Relaxed structures: Fm-3m SrS(100) on I-42d AgGaS2(101)

4 cells of SrS(100) on 2 of AgGaS2(101), with [001] along [010]; the film is strained by −2.1% and −4.8% in the plane and +1.2% along its normal. The learned potential PET-MAD placed the film on the substrate, for up to three pairs of terminations. DFT then relaxed up to 6 Å on each side of the interface, with the rest of the substrate held and the rest of the film rigid, and the same atoms of each slab alone.

The strained slab of Fm-3m SrS(100) alone (24 S and 24 Sr atoms), relaxed in r2SCAN+rVV10:
48
Lattice="5.7346 0 0 0 11.8003 0 0 0 28.8" pbc="T T F"
S 2.649 2.697 6.799
Sr 5.517 2.696 6.845
Sr 2.65 5.646 6.845
S 5.517 5.647 6.799
S 2.649 8.598 6.799
Sr 5.517 8.597 6.845
Sr 2.65 11.547 6.845
S 5.517 11.548 6.799
Sr 2.647 2.697 9.823
S 5.514 2.698 9.842
S 2.647 5.648 9.842
Sr 5.515 5.647 9.823
Sr 2.647 8.597 9.823
S 5.514 8.598 9.842
S 2.647 11.548 9.842
Sr 5.515 11.547 9.823
S 2.646 2.696 12.874
Sr 5.513 2.696 12.874
Sr 2.646 5.646 12.874
S 5.513 5.646 12.874
S 2.646 8.596 12.874
Sr 5.513 8.596 12.874
Sr 2.646 11.546 12.874
S 5.513 11.546 12.874
Sr 2.646 2.696 15.924
S 5.513 2.696 15.924
S 2.646 5.646 15.924
Sr 5.513 5.646 15.924
Sr 2.646 8.596 15.924
S 5.513 8.596 15.924
S 2.646 11.546 15.924
Sr 5.513 11.546 15.924
S 2.651 2.7 18.957
Sr 5.517 2.699 18.976
Sr 2.649 5.649 18.976
S 5.518 5.65 18.957
S 2.651 8.6 18.957
Sr 5.517 8.599 18.976
Sr 2.649 11.549 18.976
S 5.518 11.55 18.957
Sr 2.651 2.697 21.956
S 5.519 2.699 22.001
S 2.651 5.649 22.001
Sr 5.518 5.647 21.956
Sr 2.651 8.598 21.956
S 5.519 8.599 22.001
S 2.651 11.549 22.001
Sr 5.518 11.548 21.956

The interface (20 Ag, 20 Ga, 64 S and 24 Sr atoms), relaxed in r2SCAN+rVV10:
128
Lattice="5.7346 0 0 0 11.8003 0 0 0 56" pbc="T T F"
S 0.87 5.686 7.216
S 3.737 11.586 7.216
Ag 2.686 4.28 7.676
Ag 5.554 10.181 7.676
Ag 5.454 1.109 8.46
Ag 2.586 7.009 8.46
S 4.417 3.369 8.99
S 1.55 9.27 8.99
Ga 0.081 5.209 9.254
Ga 2.948 11.109 9.254
S 1.679 1.091 9.981
S 4.546 6.991 9.981
Ga 2.863 2.936 10.634
Ga 5.731 8.836 10.634
S 1.426 4.65 11.05
S 4.293 10.55 11.05
Ag 0.019 0.664 11.855
Ag 2.886 6.564 11.855
S 4.084 2.476 12.498
S 1.216 8.376 12.498
Ag 0 4.3 13.124
Ag 2.867 10.2 13.124
S 1.434 0.329 13.94
S 4.301 6.229 13.94
Ga 2.867 2.046 14.377
Ga 0 7.947 14.377
S 1.651 3.87 15.004
S 4.518 9.77 15.004
Ga 2.867 5.693 15.63
Ga 0 11.593 15.63
S 4.301 1.511 16.067
S 1.434 7.411 16.067
Ag 0 3.44 16.883
Ag 2.867 9.34 16.883
S 4.084 5.263 17.51
S 1.216 11.163 17.51
Ag 2.867 1.186 18.136
Ag 0 7.087 18.136
S 1.434 3.115 18.952
S 4.301 9.015 18.952
Ga 2.867 4.833 19.389
Ga 0 10.733 19.389
S 4.518 0.756 20.015
S 1.651 6.657 20.015
Ga 0 2.58 20.642
Ga 2.867 8.48 20.642
S 4.301 4.298 21.079
S 1.434 10.198 21.079
Ag 2.867 0.326 21.895
Ag 0 6.227 21.895
S 1.216 2.15 22.521
S 4.084 8.05 22.521
Ag 2.867 3.973 23.148
Ag 0 9.873 23.148
S 4.301 0.002 23.964
S 1.434 5.902 23.964
Ga 0 1.72 24.401
Ga 2.867 7.62 24.401
S 4.518 3.543 25.027
S 1.651 9.443 25.027
Ga 0 5.367 25.654
Ga 2.867 11.267 25.654
S 1.431 1.175 26.112
S 4.341 7.116 26.082
Ag 2.947 3.06 26.999
Ag 0.059 9.031 27.009
S 1.168 4.85 27.517
S 4.128 10.893 27.496
Ag 3.007 6.419 28.107
Ag 0.22 0.791 28.329
S 1.704 8.537 28.876
S 4.342 2.651 29.07
Ga 5.697 4.458 29.412
Ga 2.932 10.464 29.394
Ga 5.459 8.214 29.809
S 4.474 6.257 30.163
S 1.706 0.301 30.322
Ga 2.835 2.262 30.755
S 4.619 9.96 30.826
S 1.435 4.004 31.011
S 3.263 2.298 33.033
Sr 2.968 5.438 33.406
Sr 0.325 2.467 33.548
Sr 3.043 11.138 33.465
S 2.908 8.275 33.692
Sr 0.055 8.354 33.712
S 0.082 5.412 33.793
S 0.19 11.336 33.776
S 0.18 2.433 36.588
S 2.992 5.318 36.619
S 3.023 11.293 36.623
Sr 3.046 2.411 36.717
Sr 0.127 5.385 36.661
S 0.11 8.335 36.707
Sr 2.978 8.304 36.651
Sr 0.155 11.277 36.658
Sr 0.142 2.42 39.696
S 3.009 2.42 39.696
S 0.142 5.37 39.696
Sr 3.009 5.37 39.696
Sr 0.142 8.32 39.696
S 3.009 8.32 39.696
S 0.142 11.27 39.696
Sr 3.009 11.27 39.696
S 0.142 2.42 42.745
Sr 3.009 2.42 42.745
Sr 0.142 5.37 42.745
S 3.009 5.37 42.745
S 0.142 8.32 42.745
Sr 3.009 8.32 42.745
Sr 0.142 11.27 42.745
S 3.009 11.27 42.745
Sr 0.145 2.423 45.797
S 3.014 2.424 45.778
S 0.146 5.374 45.778
Sr 3.013 5.373 45.797
Sr 0.145 8.323 45.797
S 3.014 8.324 45.778
S 0.146 11.274 45.778
Sr 3.013 11.273 45.797
S 0.147 2.422 48.822
Sr 3.014 2.421 48.777
Sr 0.147 5.371 48.777
S 3.014 5.373 48.822
S 0.147 8.323 48.822
Sr 3.014 8.322 48.777
Sr 0.147 11.272 48.777
S 3.014 11.273 48.822
